Relaxed structures: amorphous N37C35Si28 at 3.314 g/cm³

A learned potential made each cell by melting and quenching, and DFT then relaxed it at 0 K.

A cell of the glass, at a fixed density (C34N36Si27), relaxed in r2SCAN+rVV10:
97
Lattice="9.4251 0 0 0 9.4251 0 0 0 9.4251" pbc="T T T"
Si 3.14 2.212 0.146
C 0.993 7.841 0.435
N 3.814 8.631 0.398
N 7.57 2.732 0.454
N 9.37 0.699 0.623
N 5.576 4.673 0.613
N 3.287 6.02 0.646
C 2.313 3.739 0.706
C 2.306 5.075 0.745
C 0.842 5.439 0.78
Si 5.907 3.01 0.916
Si 5.473 8.651 0.893
C 0.58 9.099 1.118
Si 7.463 6.424 1.214
N 1.012 3.293 1.338
N 5.87 7.057 1.304
C 0.642 6.806 1.491
N 2.841 1.471 1.604
Si 4.729 5.811 1.568
Si 8.529 1.889 1.779
C 0.397 4.53 1.818
Si 3.407 9.393 1.877
N 5.018 0.06 2.257
C 8.362 4.673 2.261
N 7.325 0.776 2.351
C 8.746 7.049 2.411
Si 1.798 2.32 2.541
N 5.481 2.803 2.561
C 1.481 6.447 2.648
C 0.749 9.163 2.652
C 0.536 1.174 3.003
C 8.258 3.337 3.006
C 2.213 8.651 3.029
C 0.839 5.259 3.105
C 7.638 9.163 3.098
N 4.556 5.413 3.235
C 2.387 7.205 3.232
C 8.944 8.391 3.213
C 8.682 5.782 3.26
Si 5.76 1.116 3.369
N 2.535 3.245 3.731
Si 5.439 4.036 3.77
N 6.736 8.859 4.017
C 9.401 1.53 4.253
C 7.582 3.164 4.321
Si 3.601 6.386 4.306
N 4.129 1.005 4.404
C 9.041 2.964 4.418
C 7.746 5.728 4.388
Si 1.596 4.455 4.453
N 6.746 1.998 4.639
Si 3.172 9.057 4.59
C 7.054 4.482 4.794
C 8.905 8.543 4.771
Si 3.399 2.43 4.921
C 8.875 0.636 5.067
N 4.205 7.739 5.125
C 7.43 8.177 5.124
C 7.205 6.732 5.196
C 4.891 3.251 5.406
N 0.324 3.803 5.36
N 2.643 5.42 5.391
C 5.986 2.289 5.733
N 2.075 9.167 5.916
C 6.406 6.204 6.193
Si 0.597 8.409 6.186
N 2.425 2.353 6.316
C 6.506 4.752 6.258
C 5.087 4.25 6.412
N 7.062 8.745 6.417
Si 7.96 0.832 6.591
Si 1.027 3.241 6.81
N 0.587 6.867 6.844
Si 4.323 7.867 6.817
N 6.456 1.799 6.904
Si 2.036 5.913 6.909
Si 2.758 0.839 7.021
N 4.299 0.144 7.232
N 5.725 6.81 7.369
N 4.37 4.479 7.465
N 9.235 9.292 7.503
N 9.156 2.452 7.69
N 7.055 4.461 7.719
N 3.049 7.09 7.656
N 1.359 4.596 7.803
Si 6.932 7.987 7.949
Si 5.453 1.028 8.122
Si 5.639 5.135 8.398
Si 9.412 6.878 8.434
Si 0.437 1.077 8.478
N 2.121 1.208 8.545
Si 8.287 3.717 8.621
C 0.296 5.069 8.779
N 6.357 9.247 8.95
N 7.841 7.026 9.013
N 4.82 2.145 9.228
Si 2.788 7.473 9.296

A cell of the glass, at a fixed density (C36N38Si29), relaxed in r2SCAN+rVV10:
103
Lattice="9.6243 0 0 0 9.6243 0 0 0 9.6243" pbc="T T T"
Si 5.482 6.5 0.012
N 4.838 8.096 0.02
Si 2.935 1.481 0.09
Si 1.287 6.731 0.201
N 0.502 8.35 0.203
N 0.136 5.627 0.614
N 4.392 0.916 0.823
C 1.317 1.541 0.83
Si 3.359 8.449 0.752
Si 8.178 6.257 0.925
N 2.717 6.835 1.122
C 6.508 2.78 1.164
C 7.949 2.139 1.34
C 0.703 2.798 1.332
Si 0.876 9.528 1.382
N 5.437 5.991 1.61
N 1.501 3.922 1.669
Si 7.251 9.048 1.683
C 8.988 3.03 1.875
C 0.568 5.009 1.916
Si 5.06 2.096 1.952
N 4.241 3.57 2.05
N 8.041 7.566 1.996
N 2.459 9.184 2.012
Si 5.989 4.406 2.135
N 7.759 5.111 2.171
C 8.012 0.897 2.262
C 8.895 4.298 2.255
N 9.397 0.358 2.526
C 2.448 6.595 2.467
N 5.73 8.789 2.495
Si 2.756 3.587 2.816
C 1.229 6.068 2.82
Si 5.207 7.164 2.849
Si 2.762 0.373 3.456
C 3.483 6.784 3.534
N 5.425 1.681 3.553
Si 7.917 6.723 3.58
N 2.6 2.035 3.653
N 5.939 4.322 3.854
Si 5.597 0.076 3.977
Si 9.421 9.45 4.047
N 6.284 6.929 4.149
C 1.242 5.638 4.195
C 2.453 4.704 4.374
N 3.988 9.317 4.401
C 0.1 4.841 4.549
C 3.551 5.639 4.513
N 1.555 9.19 4.475
C 8.434 5.201 4.649
N 8.718 7.996 4.558
Si 5.737 2.891 4.683
Si 2.867 7.966 4.912
Si 5.976 5.53 4.992
N 9.37 1.125 5.187
N 6.654 0.253 5.326
Si 2.987 2.361 5.32
N 7.287 2.913 5.444
N 1.441 6.696 5.388
C 0.561 3.927 5.506
C 1.991 3.821 5.579
C 7.943 4.188 5.738
C 4.338 5.606 5.741
N 4.432 3.088 5.803
Si 1.108 0.497 5.928
Si 7.864 1.398 5.884
Si 9.584 7.541 5.909
N 2.553 1.15 6.441
C 9.199 3.801 6.442
N 6.947 5.022 6.487
C 4.05 4.366 6.57
N 3.52 8.121 6.55
C 2.51 4.334 6.917
N 0.548 8.881 6.893
Si 6.426 9.253 6.874
Si 1.338 5.838 7.02
Si 4.625 6.923 7.011
N 6.303 7.565 6.993
N 9.147 6.449 7.109
Si 3.562 0.046 7.255
N 7.756 0.595 7.493
C 6.291 4.261 7.492
Si 7.519 6.417 7.531
N 5.13 0.421 7.694
C 9.302 3.323 7.713
C 4.888 4.466 7.804
C 2.215 3.433 8.088
N 1.829 6.892 8.248
C 0.913 2.991 8.343
N 4.599 5.837 8.344
Si 1.277 8.523 8.333
C 6.903 3.482 8.413
C 8.21 3.081 8.559
C 7.902 0.764 8.833
C 4.642 3.413 8.836
N 2.679 9.495 8.805
C 3.319 2.965 8.873
N 7.18 6.38 9.192
Si 5.413 0.056 9.337
C 5.931 3.079 9.397
C 8.555 1.966 9.483
C 0.448 2.267 9.523
N 7.074 9.514 9.576

A cell of the glass, at a fixed density (C34N36Si27), relaxed in r2SCAN+rVV10:
97
Lattice="9.4251 0 0 0 9.4251 0 0 0 9.4251" pbc="T T T"
Si 0.4 3.969 0.036
C 8.712 0.141 0.07
N 0.606 0.212 0.085
N 1.421 5.303 0.147
N 3.571 3.706 0.286
Si 0.586 6.703 0.463
Si 5.213 7.355 0.66
C 2.625 1.351 0.831
Si 7.349 5.208 0.778
N 7.096 1.875 0.893
N 3.676 6.554 0.97
N 8.48 6.442 1.117
C 1.244 0.894 1.154
C 8.24 1.046 1.216
N 4.222 8.791 1.41
N 0.52 3.331 1.612
Si 3.457 2.756 1.734
C 0.286 1.918 1.803
N 1.193 7.615 1.765
Si 2.941 7.775 1.95
Si 7.824 7.735 2.042
N 6.168 7.36 2.096
N 7.007 4.296 2.213
Si 6.457 2.67 2.319
C 8.216 9.42 2.324
N 4.842 2.055 2.406
C 1.294 4.033 2.588
Si 0.921 0.057 2.847
Si 4.307 0.438 2.77
C 2.571 3.797 2.894
N 0.489 1.679 3.228
C 6.001 6.555 3.163
N 2.697 9.307 3.216
Si 0.748 6.774 3.264
C 4.924 5.723 3.523
N 2.791 6.921 3.467
C 7.453 4.796 3.558
C 0.667 4.95 3.587
C 3.586 5.841 3.608
N 7.22 2.092 3.725
N 8.276 7.129 3.666
Si 7.128 0.42 3.827
C 7.185 6.212 3.812
N 5.481 9.282 3.911
C 8.792 4.403 4.032
C 2.989 4.621 4.121
Si 8.82 2.571 4.157
N 0.774 8.305 4.293
C 5.253 4.617 4.403
C 6.581 4.392 4.682
Si 2.452 8.195 4.7
C 1.672 4.782 4.813
C 4.114 4.065 4.895
Si 8.716 8.005 5.133
N 7.876 0.01 5.364
C 1.439 3.453 5.443
Si 4.946 9.206 5.535
N 3.284 9.351 5.614
C 8.712 4.469 5.652
C 0.068 3.099 5.797
C 3.851 3.155 5.848
C 1.34 5.876 5.816
C 2.483 2.752 5.901
C 7.225 4.353 5.89
N 2.213 7.002 6.039
C 0.014 5.722 6.193
N 5.714 1.13 6.254
Si 2.563 1.095 6.503
N 4.985 7.754 6.466
C 8.542 6.869 6.62
C 7.084 6.585 6.69
Si 7.161 0.59 6.843
N 6.623 5.309 6.758
N 1.018 0.535 6.957
Si 4.925 2.393 7.016
C 6.274 7.608 7.046
Si 0.174 2.054 7.237
Si 3.513 7.159 7.181
N 8.015 1.758 7.717
N 3.666 1.487 7.879
N 3.858 5.623 7.865
C 8.794 7.639 7.878
Si 5.498 5.043 8.023
C 6.651 8.699 8.02
N 5.751 3.312 8.179
Si 1.403 8.828 8.179
N 0.632 7.365 8.327
N 1.103 2.883 8.389
N 2.992 8.399 8.357
C 8.032 8.566 8.553
Si 7.226 2.765 8.828
Si 2.674 2.504 8.9
N 5.604 8.782 9.017
N 8.183 4.177 9.081
Si 3.978 0.12 9.231
Si 3.132 5.314 9.422
N 6.031 5.888 9.398

A cell of the glass, at a fixed density (C36N38Si29), relaxed in r2SCAN+rVV10:
103
Lattice="9.6243 0 0 0 9.6243 0 0 0 9.6243" pbc="T T T"
Si 9.344 5.494 0.012
N 2.047 3.102 0.423
N 3.849 5.228 0.392
Si 4.51 6.903 0.399
N 6.829 9.265 0.648
Si 7.952 1.085 0.775
Si 5.802 3.213 0.766
N 8.227 6.955 0.752
Si 1.591 7.391 0.816
Si 3.25 1.963 0.878
N 1.196 5.743 0.871
N 2.5 0.45 1.128
Si 2.405 4.605 1.151
Si 7.02 5.656 1.165
Si 0.779 0.384 1.368
N 8.482 4.685 1.37
N 6.981 2.261 1.523
N 3.188 7.499 1.702
N 0.554 8.357 1.686
N 5.672 7.039 1.857
N 5.99 4.426 2.05
Si 6.198 8.738 2.12
N 9.151 1.125 2.26
Si 8.81 7.612 2.28
N 3.884 2.581 2.365
Si 3.152 9.142 2.452
Si 0.039 4.674 2.678
N 4.841 9.561 2.689
C 2.036 4.386 2.879
Si 7.297 3.206 2.999
C 5.019 6.528 3.049
C 3.548 6.723 2.965
C 0.1 2.03 3.106
N 7.6 8.614 3.074
C 5.271 5.007 3.155
N 9.301 6.28 3.211
Si 4.839 1.517 3.417
N 9.03 3.186 3.385
C 3.073 3.336 3.376
C 2.9 5.468 3.511
C 1.345 1.626 3.604
C 1.873 8.872 3.751
C 4.018 4.455 3.88
N 6.299 2.174 4.028
C 6.3 5.393 4.151
C 1.268 0.333 4.283
C 2.467 2.321 4.329
N 7.313 4.556 4.326
C 2.877 6.702 4.323
C 5.861 6.666 4.332
N 3.568 1.339 4.503
C 1.774 7.651 4.582
Si 0.133 6.772 4.743
Si 7.374 8.83 4.76
C 5.94 7.711 5.372
N 8.541 7.718 5.393
C 3.817 0.542 5.632
N 0.111 5.272 5.642
C 0.932 0.458 5.671
Si 6.761 2.065 5.684
C 1.979 2.708 5.676
C 3.636 6.508 5.675
N 7.593 0.574 5.785
Si 8.168 4.603 5.792
Si 4.033 4.722 5.75
C 4.57 7.697 6.028
C 2.154 8.094 5.968
C 3.493 8.787 6.028
C 1.14 1.699 6.312
C 2.562 3.757 6.268
N 7.887 3.114 6.497
Si 7.374 7.262 6.524
C 4.7 0.947 6.56
C 2.438 6.8 6.624
C 1.197 8.976 6.557
N 5.4 2.186 6.719
N 7.335 5.633 6.921
Si 1.022 5.636 7.003
Si 8.11 0.3 7.418
N 4.652 4.881 7.385
C 4.322 8.424 7.365
C 5.039 0.015 7.579
N 2.061 4.245 7.569
C 0.895 1.674 7.671
N 7.626 8.328 7.814
C 0.964 8.887 7.875
Si 6.132 5.249 8.035
C 2.652 6.955 8.119
C 0.167 0.499 8.232
Si 7.925 3.142 8.219
Si 5.579 1.435 8.343
N 0.28 6.498 8.272
Si 3.33 5.233 8.366
N 7.358 1.518 8.572
Si 1.148 3.101 8.604
C 1.315 7.597 8.606
N 3.821 7.698 8.554
N 9.32 3.993 8.686
N 6.655 4.007 9.06
N 6.108 6.511 9.241
Si 7.227 7.909 9.34
N 9.487 0.751 9.617
N 4.686 2.186 9.591

A cell of the glass, at a fixed density (C34N36Si27), relaxed in r2SCAN+rVV10:
97
Lattice="9.4251 0 0 0 9.4251 0 0 0 9.4251" pbc="T T T"
N 3.376 6.666 0.137
C 1.283 8.492 0.137
N 5.475 4.888 0.255
C 3.685 0.049 0.631
Si 6.995 4.222 0.58
C 6.961 8.458 0.585
C 0.051 8.862 0.692
N 3.263 2.59 0.809
C 2.351 9.197 0.798
N 1.317 4.154 0.898
Si 5.712 1.546 1.019
N 7.993 5.527 1.181
N 6.606 0.157 1.44
C 3.888 1.342 1.435
N 9.024 1.717 1.439
C 0.38 0.549 1.484
N 6.448 2.968 1.719
Si 0.165 5.071 1.686
Si 7.206 6.986 1.722
C 1.753 0.621 1.756
Si 2.743 6.684 1.781
Si 5.005 5.162 1.898
Si 2.608 3.685 1.972
N 1.017 6.508 2.14
N 3.37 5.161 2.257
N 5.709 6.61 2.373
C 5.561 3.607 2.573
C 2.845 1.174 2.66
Si 8.998 2.321 3.01
N 9.183 3.995 2.98
Si 6.997 0.044 3.061
N 3.431 7.625 3.098
N 7.942 7.977 3.061
Si 0.2 7.343 3.344
C 2.763 2.566 3.412
N 7.667 1.459 3.718
Si 2.694 9.021 3.722
Si 5.039 7.337 3.764
Si 4.48 3.128 3.925
N 5.685 8.935 4.005
N 1.045 8.588 4.07
N 0.633 1.851 4.309
Si 8.606 4.606 4.442
N 8.821 6.265 4.4
C 1.843 2.738 4.609
N 7.049 4.011 4.674
Si 7.571 7.38 4.818
N 5.239 1.976 4.914
N 4.5 4.568 4.906
Si 6.91 2.359 4.965
N 6.081 6.604 5.039
Si 0.205 0.243 5.064
C 1.404 4.148 5.112
N 3.353 9.346 5.244
Si 4.965 0.348 5.301
C 2.161 5.259 5.302
C 3.591 5.449 5.357
N 8.144 8.82 5.602
Si 6.108 4.948 5.793
N 2.399 2.434 5.949
C 0.118 3.998 5.9
C 1.612 6.258 6.167
C 3.874 6.547 6.247
N 7.549 1.961 6.505
N 0.863 0.604 6.555
C 2.619 7.072 6.557
Si 2.557 0.347 6.692
Si 0.723 2.352 6.687
C 8.971 5.155 6.745
N 5.687 0.072 6.84
Si 7.422 0.276 6.909
C 0.461 6.192 6.925
Si 3.809 2.991 6.956
N 5.433 3.752 7.02
C 7.6 5.521 6.978
N 3.738 1.308 7.529
C 4.67 6.754 7.554
C 2.557 8.047 7.605
Si 6.565 2.724 7.756
C 7.34 6.678 7.799
C 0.233 7.198 7.874
C 4.901 0.602 7.999
N 3.069 4.134 8.038
C 6.013 7.194 8.076
C 1.331 7.935 8.342
N 8.183 0.451 8.438
N 0.838 2.395 8.38
C 8.401 7.426 8.367
C 3.733 7.664 8.467
N 5.693 1.584 8.72
Si 4.176 5.336 8.673
N 7.746 3.266 8.852
C 4.544 8.827 9.012
Si 2.097 3.226 9.12
C 5.864 8.094 9.101
Si 8.81 1.937 9.164
C 8.256 8.668 9.261

A cell of the glass, at a fixed density (C36N38Si29), relaxed in r2SCAN+rVV10:
103
Lattice="9.6243 0 0 0 9.6243 0 0 0 9.6243" pbc="T T T"
C 0.223 4.195 0.107
N 5.187 8.992 0.145
C 7.228 4.152 0.217
C 1.241 1.984 0.312
C 5.616 2.116 0.296
C 4.788 4.439 0.268
C 6.819 5.552 0.335
Si 2.88 1.24 0.426
C 8.557 3.514 0.399
C 2.816 5.971 0.627
Si 9.49 8.612 0.817
C 5.865 3.493 0.873
N 7.826 8.523 1.041
C 8.613 2.223 1.201
C 4.078 5.408 1.177
C 0.649 6.962 1.165
Si 5.245 0.588 1.307
C 2.223 7.004 1.271
C 6.437 6.254 1.447
C 0.4 1.725 1.538
C 5.056 6.473 1.568
N 0.549 0.247 1.822
N 3.656 0.871 1.822
C 4.538 7.621 2.128
C 3.113 7.855 2.099
N 7.683 2.176 2.286
N 9.44 6.638 2.327
Si 7.469 7.351 2.472
Si 6.326 3.294 2.586
N 6.048 0.148 2.675
C 5.666 8.339 2.908
N 2.719 3.056 2.987
Si 3.411 4.655 2.972
Si 1.07 2.672 3.05
Si 3.771 1.689 3.278
Si 7.383 0.921 3.416
N 0.104 3.983 3.444
N 2.251 5.777 3.487
Si 0.467 9.586 3.538
N 5.265 2.44 3.612
N 6.977 4.462 3.57
Si 0.563 5.634 3.57
Si 2.621 7.477 3.732
N 8.434 9.249 3.763
Si 8.28 3.6 4.233
N 7.533 6.891 4.197
N 0.924 1.46 4.259
N 4.496 4.699 4.327
N 1.271 8.332 4.318
N 3.789 0.495 4.522
Si 4.907 8.759 4.525
N 7.855 2.015 4.702
Si 6.98 5.518 4.946
N 3.838 7.49 4.945
Si 7.739 8.325 5.025
Si 5.065 3.224 5.148
N 0.51 5.98 5.276
Si 4.236 5.933 5.418
N 6.318 9.145 5.484
N 8.107 4.48 5.731
Si 0.691 7.567 5.695
Si 0.692 1.83 5.934
N 3.65 2.743 6.04
Si 3.425 1.037 6.089
C 7.695 1.999 6.088
N 5.796 5.937 6.131
N 8.811 8.088 6.287
N 0.985 3.497 6.37
Si 9.565 4.875 6.448
C 6.315 2.444 6.456
N 3.08 5.381 6.529
N 1.876 0.838 6.692
Si 6.086 0.569 6.806
C 8.764 1.598 6.855
Si 2.586 3.798 6.854
N 1.616 7.763 7.137
N 4.47 0.289 7.155
Si 2.712 6.538 7.687
Si 5.654 6.532 7.72
C 6.493 2.926 7.831
Si 8.575 7.281 7.789
N 4.167 7.335 7.944
C 1.596 0.375 8.025
N 9.405 5.782 7.965
C 1.003 8.659 7.97
N 6.945 7.567 8.107
N 6.904 0.527 8.309
C 9.083 1.635 8.289
C 6.647 4.103 8.449
Si 4.119 8.918 8.464
C 0.7 1.316 8.723
N 9.578 8.403 8.698
C 2.471 3.974 8.829
C 6.798 1.863 8.864
C 5.767 5.22 8.898
N 2.65 9.593 8.966
C 2.107 5.471 9.064
N 4.191 2.279 9.295
C 3.808 3.549 9.316
C 0.558 5.585 9.285
Si 6.815 8.753 9.323
C 8.211 2.127 9.361
C 1.302 3.393 9.565
